Relaxed structures: Pm-3m SmRh(100) on Pnnm InS(010)

9 cells of SmRh(100) on 6 of InS(010), with [012] along [001]; the film is strained by +3.2% and −4.7% in the plane and +1.1% along its normal. The learned potential PET-MAD placed the film on the substrate, for up to three pairs of terminations. DFT then relaxed up to 6 Å on each side of the interface, with the rest of the substrate held and the rest of the film rigid, and the same atoms of each slab alone.

The interface (60 In, 36 Rh, 60 S and 36 Sm atoms), relaxed in r2SCAN+rVV10:
192
Lattice="-7.9088 0 0 -3.9544 -13.463 0 0 0 51.84" pbc="T T F"
S -9.901 -11.624 6.652
S -5.947 -11.624 6.652
S -9.901 -7.136 6.652
S -5.947 -7.136 6.652
S -5.947 -2.648 6.652
S -1.993 -2.648 6.652
In -7.928 -12.678 7.636
In -3.974 -12.678 7.636
In -7.928 -8.19 7.636
In -3.974 -8.19 7.636
In -7.928 -3.702 7.636
In -3.974 -3.702 7.636
In -7.908 -9.539 10.063
In -3.953 -9.539 10.063
In -7.908 -5.051 10.063
In -3.953 -5.051 10.063
In -7.908 -0.563 10.063
In -3.953 -0.563 10.063
S -9.886 -11.134 10.399
S -5.932 -11.134 10.399
S -5.932 -6.647 10.399
S -1.977 -6.647 10.399
S -5.932 -2.159 10.399
S -1.977 -2.159 10.399
S -7.909 -13.378 12.496
S -3.954 -13.378 12.496
S -7.909 -8.891 12.496
S -3.954 -8.891 12.496
S -7.909 -4.403 12.496
S -3.954 -4.403 12.496
In -9.886 -11.779 12.856
In -5.932 -11.779 12.856
In -9.886 -7.292 12.856
In -5.932 -7.292 12.856
In -5.932 -2.804 12.856
In -1.977 -2.804 12.856
In -9.886 -10.659 15.406
In -5.932 -10.659 15.406
In -5.932 -6.171 15.406
In -1.977 -6.171 15.406
In -5.932 -1.684 15.406
In -1.977 -1.684 15.406
S -7.909 -9.06 15.767
S -3.954 -9.06 15.767
S -7.909 -4.572 15.767
S -3.954 -4.572 15.767
S -7.909 -0.085 15.767
S -3.954 -0.085 15.767
S -9.886 -11.304 17.846
S -5.932 -11.304 17.846
S -9.886 -6.816 17.846
S -5.932 -6.816 17.846
S -5.932 -2.328 17.846
S -1.977 -2.328 17.846
In -7.909 -12.903 18.206
In -3.954 -12.903 18.206
In -7.909 -8.415 18.206
In -3.954 -8.415 18.206
In -7.909 -3.928 18.206
In -3.954 -3.928 18.206
In -7.909 -9.535 20.756
In -3.954 -9.535 20.756
In -7.909 -5.048 20.756
In -3.954 -5.048 20.756
In -7.909 -0.56 20.756
In -3.954 -0.56 20.756
S -9.886 -11.135 21.117
S -5.932 -11.135 21.117
S -5.932 -6.647 21.117
S -1.977 -6.647 21.117
S -5.932 -2.159 21.117
S -1.977 -2.159 21.117
S -7.909 -13.378 23.195
S -3.954 -13.378 23.195
S -7.909 -8.891 23.195
S -3.954 -8.891 23.195
S -7.909 -4.403 23.195
S -3.954 -4.403 23.195
In -9.886 -11.779 23.556
In -5.932 -11.779 23.556
In -9.886 -7.292 23.556
In -5.932 -7.292 23.556
In -5.932 -2.804 23.556
In -1.977 -2.804 23.556
In -9.886 -10.659 26.106
In -5.932 -10.659 26.106
In -5.932 -6.171 26.106
In -1.977 -6.171 26.106
In -5.932 -1.684 26.106
In -1.977 -1.684 26.106
S -7.909 -9.06 26.467
S -3.954 -9.06 26.467
S -7.909 -4.572 26.467
S -3.954 -4.572 26.467
S -7.909 -0.085 26.467
S -3.954 -0.085 26.467
S -5.932 -11.297 28.538
S -5.961 -6.808 28.519
S -9.949 -11.253 28.6
S -2.043 -6.852 28.57
S -5.817 -2.332 28.586
S -1.916 -2.287 28.576
In -7.961 -12.813 28.823
In -3.981 -12.983 28.933
In -4.026 -8.465 28.919
In -7.952 -8.41 28.877
In -7.826 -3.854 28.86
In -3.828 -4.026 28.981
In -7.719 -5.086 31.317
In -3.773 -0.336 31.345
In -4.763 -9.25 31.526
In -8.063 -8.811 31.631
In -3.031 -4.874 31.65
In -7.925 -0.125 31.713
S -5.888 -11.711 31.847
S -5.502 -6.376 31.753
S -5.682 -2.96 32.25
S -2.399 -7.943 32.612
S -1.352 -2.271 32.634
S -9.219 -12.055 32.816
Rh -3.593 -2.411 32.943
Rh -5.865 -0.863 33.152
Rh -9.095 -6.064 33.319
Rh -7.454 -10.622 33.413
Rh -6.293 -7.77 33.399
Rh -5.004 -4.941 33.549
Rh -7.502 -3.534 33.553
Rh -5.08 -12.165 33.944
Rh -3.573 -9.591 33.858
Sm -7.444 -13.201 34.952
Sm -8.83 -8.674 34.962
Sm -3.89 -7.088 35.023
Sm -2.253 -4.073 34.964
Sm -0.417 -1.148 35.087
Sm -10.468 -11.69 35.17
Sm -7.121 -5.692 35.285
Sm -5.28 -2.626 35.31
Sm -5.758 -9.99 35.426
Rh -8.149 -10.914 36.918
Rh -3.22 -9.34 36.94
Rh -9.516 -6.39 36.88
Rh -4.601 -4.902 36.907
Rh -7.741 -3.366 36.913
Rh -2.773 -1.865 36.922
Rh -5.015 -12.393 36.957
Rh -6.352 -7.805 37.022
Rh -5.923 -0.385 36.955
Sm -7.449 -13.103 38.648
Sm -10.525 -11.607 38.648
Sm -5.692 -10.111 38.648
Sm -8.767 -8.615 38.648
Sm -3.934 -7.119 38.648
Sm -7.01 -5.623 38.648
Sm -2.177 -4.127 38.648
Sm -5.252 -2.632 38.648
Sm -0.419 -1.136 38.648
Rh -5.033 -12.355 40.401
Rh -8.108 -10.859 40.401
Rh -3.275 -9.363 40.401
Rh -6.351 -7.867 40.401
Rh -9.427 -6.371 40.401
Rh -4.593 -4.875 40.401
Rh -7.669 -3.379 40.401
Rh -2.836 -1.884 40.401
Rh -5.912 -0.388 40.401
Sm -7.446 -13.103 42.045
Sm -10.522 -11.607 42.045
Sm -5.689 -10.111 42.045
Sm -8.764 -8.615 42.045
Sm -3.931 -7.119 42.045
Sm -7.007 -5.623 42.045
Sm -2.174 -4.127 42.045
Sm -5.25 -2.631 42.045
Sm -0.416 -1.135 42.045
Rh -5.035 -12.36 43.831
Rh -8.111 -10.864 43.831
Rh -3.277 -9.368 43.831
Rh -6.353 -7.872 43.831
Rh -9.429 -6.376 43.831
Rh -4.596 -4.88 43.831
Rh -7.671 -3.384 43.831
Rh -2.838 -1.888 43.831
Rh -5.914 -0.392 43.831
Sm -7.447 -13.108 45.366
Sm -10.523 -11.612 45.366
Sm -5.689 -10.116 45.366
Sm -8.765 -8.62 45.366
Sm -3.932 -7.124 45.366
Sm -7.007 -5.628 45.366
Sm -2.174 -4.132 45.366
Sm -5.25 -2.636 45.366
Sm -0.417 -1.14 45.366

The strained slab of Pm-3m SmRh(100) alone (36 Rh and 36 Sm atoms), relaxed in r2SCAN+rVV10:
72
Lattice="-7.9088 0 0 -3.9544 -13.463 0 0 0 25.6" pbc="T T F"
Rh -4.986 -12.306 7.041
Rh -8.062 -10.81 7.041
Rh -3.228 -9.315 7.041
Rh -6.304 -7.819 7.041
Rh -9.38 -6.323 7.041
Rh -4.547 -4.827 7.041
Rh -7.622 -3.331 7.041
Rh -2.789 -1.835 7.041
Rh -5.865 -0.339 7.041
Sm -7.402 -13.054 8.301
Sm -10.477 -11.558 8.301
Sm -5.644 -10.062 8.301
Sm -8.72 -8.566 8.301
Sm -3.887 -7.07 8.301
Sm -6.963 -5.574 8.301
Sm -2.129 -4.079 8.301
Sm -5.205 -2.583 8.301
Sm -0.372 -1.087 8.301
Rh -4.984 -12.305 10.104
Rh -8.06 -10.809 10.104
Rh -3.227 -9.313 10.104
Rh -6.302 -7.817 10.104
Rh -9.378 -6.322 10.104
Rh -4.545 -4.826 10.104
Rh -7.621 -3.33 10.104
Rh -2.788 -1.834 10.104
Rh -5.863 -0.338 10.104
Sm -7.4 -13.052 11.762
Sm -10.475 -11.556 11.762
Sm -5.642 -10.06 11.762
Sm -8.718 -8.564 11.762
Sm -3.885 -7.069 11.762
Sm -6.96 -5.573 11.762
Sm -2.127 -4.077 11.762
Sm -5.203 -2.581 11.762
Sm -0.37 -1.085 11.762
Rh -4.983 -12.304 13.515
Rh -8.059 -10.808 13.515
Rh -3.225 -9.312 13.515
Rh -6.301 -7.816 13.515
Rh -9.377 -6.321 13.515
Rh -4.544 -4.825 13.515
Rh -7.619 -3.329 13.515
Rh -2.786 -1.833 13.515
Rh -5.862 -0.337 13.515
Sm -7.397 -13.052 15.16
Sm -10.472 -11.556 15.16
Sm -5.639 -10.06 15.16
Sm -8.715 -8.564 15.16
Sm -3.882 -7.069 15.16
Sm -6.957 -5.573 15.16
Sm -2.124 -4.077 15.16
Sm -5.2 -2.581 15.16
Sm -0.367 -1.085 15.16
Rh -4.985 -12.309 16.945
Rh -8.061 -10.813 16.945
Rh -3.228 -9.317 16.945
Rh -6.303 -7.821 16.945
Rh -9.379 -6.325 16.945
Rh -4.546 -4.83 16.945
Rh -7.621 -3.334 16.945
Rh -2.788 -1.838 16.945
Rh -5.864 -0.342 16.945
Sm -7.397 -13.057 18.48
Sm -10.473 -11.561 18.48
Sm -5.64 -10.065 18.48
Sm -8.715 -8.569 18.48
Sm -3.882 -7.073 18.48
Sm -6.958 -5.577 18.48
Sm -2.125 -4.082 18.48
Sm -5.2 -2.586 18.48
Sm -0.367 -1.09 18.48

The interface (60 In, 36 Rh, 60 S and 36 Sm atoms), relaxed in r2SCAN+rVV10:
192
Lattice="-7.9088 0 0 -3.9544 -13.463 0 0 0 53.76" pbc="T T F"
S -9.901 -11.624 7.332
S -5.947 -11.624 7.332
S -9.901 -7.136 7.332
S -5.947 -7.136 7.332
S -5.947 -2.648 7.332
S -1.993 -2.648 7.332
In -7.928 -12.678 8.316
In -3.974 -12.678 8.316
In -7.928 -8.19 8.316
In -3.974 -8.19 8.316
In -7.928 -3.702 8.316
In -3.974 -3.702 8.316
In -7.908 -9.539 10.743
In -3.953 -9.539 10.743
In -7.908 -5.051 10.743
In -3.953 -5.051 10.743
In -7.908 -0.563 10.743
In -3.953 -0.563 10.743
S -9.886 -11.134 11.079
S -5.932 -11.134 11.079
S -5.932 -6.647 11.079
S -1.977 -6.647 11.079
S -5.932 -2.159 11.079
S -1.977 -2.159 11.079
S -7.909 -13.378 13.175
S -3.954 -13.378 13.175
S -7.909 -8.891 13.175
S -3.954 -8.891 13.175
S -7.909 -4.403 13.175
S -3.954 -4.403 13.175
In -9.886 -11.779 13.536
In -5.932 -11.779 13.536
In -9.886 -7.292 13.536
In -5.932 -7.292 13.536
In -5.932 -2.804 13.536
In -1.977 -2.804 13.536
In -9.886 -10.659 16.086
In -5.932 -10.659 16.086
In -5.932 -6.171 16.086
In -1.977 -6.171 16.086
In -5.932 -1.684 16.086
In -1.977 -1.684 16.086
S -7.909 -9.06 16.447
S -3.954 -9.06 16.447
S -7.909 -4.572 16.447
S -3.954 -4.572 16.447
S -7.909 -0.085 16.447
S -3.954 -0.085 16.447
S -9.886 -11.304 18.525
S -5.932 -11.304 18.525
S -9.886 -6.816 18.525
S -5.932 -6.816 18.525
S -5.932 -2.328 18.525
S -1.977 -2.328 18.525
In -7.909 -12.903 18.886
In -3.954 -12.903 18.886
In -7.909 -8.415 18.886
In -3.954 -8.415 18.886
In -7.909 -3.928 18.886
In -3.954 -3.928 18.886
In -7.909 -9.535 21.436
In -3.954 -9.535 21.436
In -7.909 -5.048 21.436
In -3.954 -5.048 21.436
In -7.909 -0.56 21.436
In -3.954 -0.56 21.436
S -9.886 -11.135 21.797
S -5.932 -11.135 21.797
S -5.932 -6.647 21.797
S -1.977 -6.647 21.797
S -5.932 -2.159 21.797
S -1.977 -2.159 21.797
S -7.909 -13.378 23.875
S -3.954 -13.378 23.875
S -7.909 -8.891 23.875
S -3.954 -8.891 23.875
S -7.909 -4.403 23.875
S -3.954 -4.403 23.875
In -9.886 -11.779 24.236
In -5.932 -11.779 24.236
In -9.886 -7.292 24.236
In -5.932 -7.292 24.236
In -5.932 -2.804 24.236
In -1.977 -2.804 24.236
In -9.886 -10.659 26.786
In -5.932 -10.659 26.786
In -5.932 -6.171 26.786
In -1.977 -6.171 26.786
In -5.932 -1.684 26.786
In -1.977 -1.684 26.786
S -7.909 -9.06 27.147
S -3.954 -9.06 27.147
S -7.909 -4.572 27.147
S -3.954 -4.572 27.147
S -7.909 -0.085 27.147
S -3.954 -0.085 27.147
S -9.834 -11.29 29.218
S -2.005 -6.821 29.232
S -5.972 -2.339 29.25
S -1.984 -2.265 29.226
S -5.871 -11.303 29.265
S -5.935 -6.813 29.29
In -7.841 -12.906 29.55
In -3.888 -12.943 29.594
In -3.965 -8.479 29.593
In -7.93 -8.425 29.573
In -7.964 -3.96 29.58
In -3.952 -3.913 29.565
In -7.98 -9.305 32.247
In -8.629 -4.63 32.247
In -3.963 -0.454 32.15
In -3.857 -9.227 32.317
In -4.038 -4.473 32.319
In -7.251 -0.105 32.308
S -9.834 -11.144 32.684
S -9.961 -7.337 32.746
S -6.269 -3.169 32.795
S -2.127 -2.158 32.807
S -5.722 -11.917 33.206
S -6.471 -7.033 34.236
Sm -8.039 -12.056 34.801
Sm -3.898 -6.637 34.811
Sm -5.944 -9.596 34.877
Sm -5.525 -1.63 34.928
Sm -1.129 -0.527 34.989
Sm -3.253 -11.072 35.098
Sm -7.049 -4.582 35.081
Sm -2.481 -3.597 35.126
Sm -8.902 -7.98 35.157
Rh -10.205 -13.092 36.78
Rh -8.458 -10.185 36.815
Rh -3.521 -8.693 36.769
Rh -6.501 -7.105 36.79
Rh -1.746 -5.714 36.827
Rh -4.809 -4.091 36.77
Rh -8.004 -2.581 36.791
Rh -3.24 -1.188 36.751
Rh -5.46 -11.701 36.882
Sm -7.775 -12.399 38.483
Sm -5.972 -9.401 38.475
Sm -4.207 -6.4 38.452
Sm -7.303 -4.893 38.519
Sm -5.567 -1.912 38.502
Sm -0.742 -0.422 38.526
Sm -10.835 -10.897 38.556
Sm -9.043 -7.914 38.566
Sm -2.482 -3.407 38.56
Rh -10.167 -13.137 40.254
Rh -5.334 -11.641 40.254
Rh -8.41 -10.145 40.254
Rh -3.577 -8.65 40.254
Rh -6.652 -7.154 40.254
Rh -1.819 -5.658 40.254
Rh -4.895 -4.162 40.254
Rh -7.97 -2.666 40.254
Rh -3.137 -1.17 40.254
Sm -7.751 -12.389 42.007
Sm -10.826 -10.893 42.007
Sm -5.993 -9.397 42.007
Sm -9.069 -7.902 42.007
Sm -4.236 -6.406 42.007
Sm -7.311 -4.91 42.007
Sm -2.478 -3.414 42.007
Sm -5.554 -1.918 42.007
Sm -0.721 -0.422 42.007
Rh -10.17 -13.139 43.62
Rh -5.337 -11.643 43.62
Rh -8.413 -10.148 43.62
Rh -3.58 -8.652 43.62
Rh -6.655 -7.156 43.62
Rh -1.822 -5.66 43.62
Rh -4.898 -4.164 43.62
Rh -7.973 -2.668 43.62
Rh -3.14 -1.172 43.62
Sm -7.756 -12.396 45.387
Sm -10.831 -10.901 45.387
Sm -5.998 -9.405 45.387
Sm -9.074 -7.909 45.387
Sm -4.241 -6.413 45.387
Sm -7.316 -4.917 45.387
Sm -2.483 -3.421 45.387
Sm -5.559 -1.925 45.387
Sm -0.726 -0.429 45.387
Rh -10.175 -13.146 46.653
Rh -5.342 -11.65 46.653
Rh -8.418 -10.154 46.653
Rh -3.585 -8.658 46.653
Rh -6.66 -7.162 46.653
Rh -1.827 -5.667 46.653
Rh -4.903 -4.171 46.653
Rh -7.978 -2.675 46.653
Rh -3.145 -1.179 46.653

The strained slab of Pm-3m SmRh(100) alone (36 Rh and 36 Sm atoms), relaxed in r2SCAN+rVV10:
72
Lattice="-7.9088 0 0 -3.9544 -13.463 0 0 0 25.6" pbc="T T F"
Sm -7.725 -12.373 6.952
Sm -10.8 -10.877 6.952
Sm -5.967 -9.381 6.952
Sm -9.043 -7.885 6.952
Sm -4.21 -6.389 6.952
Sm -7.285 -4.893 6.952
Sm -2.452 -3.397 6.952
Sm -5.528 -1.901 6.952
Sm -0.695 -0.406 6.952
Rh -10.144 -13.121 8.495
Rh -5.311 -11.625 8.495
Rh -8.386 -10.129 8.495
Rh -3.553 -8.633 8.495
Rh -6.629 -7.137 8.495
Rh -1.796 -5.641 8.495
Rh -4.871 -4.146 8.495
Rh -7.947 -2.65 8.495
Rh -3.114 -1.154 8.495
Sm -7.728 -12.373 10.369
Sm -10.804 -10.877 10.369
Sm -5.971 -9.381 10.369
Sm -9.046 -7.885 10.369
Sm -4.213 -6.389 10.369
Sm -7.289 -4.893 10.369
Sm -2.456 -3.397 10.369
Sm -5.531 -1.901 10.369
Sm -0.698 -0.405 10.369
Rh -10.145 -13.12 12.075
Rh -5.311 -11.624 12.075
Rh -8.387 -10.128 12.075
Rh -3.554 -8.632 12.075
Rh -6.629 -7.136 12.075
Rh -1.796 -5.641 12.075
Rh -4.872 -4.145 12.075
Rh -7.948 -2.649 12.075
Rh -3.115 -1.153 12.075
Sm -7.728 -12.372 13.828
Sm -10.804 -10.876 13.828
Sm -5.97 -9.38 13.828
Sm -9.046 -7.884 13.828
Sm -4.213 -6.389 13.828
Sm -7.289 -4.893 13.828
Sm -2.455 -3.397 13.828
Sm -5.531 -1.901 13.828
Sm -0.698 -0.405 13.828
Rh -10.147 -13.122 15.441
Rh -5.314 -11.626 15.441
Rh -8.39 -10.13 15.441
Rh -3.557 -8.634 15.441
Rh -6.632 -7.139 15.441
Rh -1.799 -5.643 15.441
Rh -4.875 -4.147 15.441
Rh -7.95 -2.651 15.441
Rh -3.117 -1.155 15.441
Sm -7.733 -12.379 17.209
Sm -10.809 -10.883 17.209
Sm -5.975 -9.387 17.209
Sm -9.051 -7.892 17.209
Sm -4.218 -6.396 17.209
Sm -7.293 -4.9 17.209
Sm -2.46 -3.404 17.209
Sm -5.536 -1.908 17.209
Sm -0.703 -0.412 17.209
Rh -10.152 -13.129 18.475
Rh -5.319 -11.633 18.475
Rh -8.395 -10.137 18.475
Rh -3.562 -8.641 18.475
Rh -6.637 -7.145 18.475
Rh -1.804 -5.649 18.475
Rh -4.88 -4.154 18.475
Rh -7.955 -2.658 18.475
Rh -3.122 -1.162 18.475
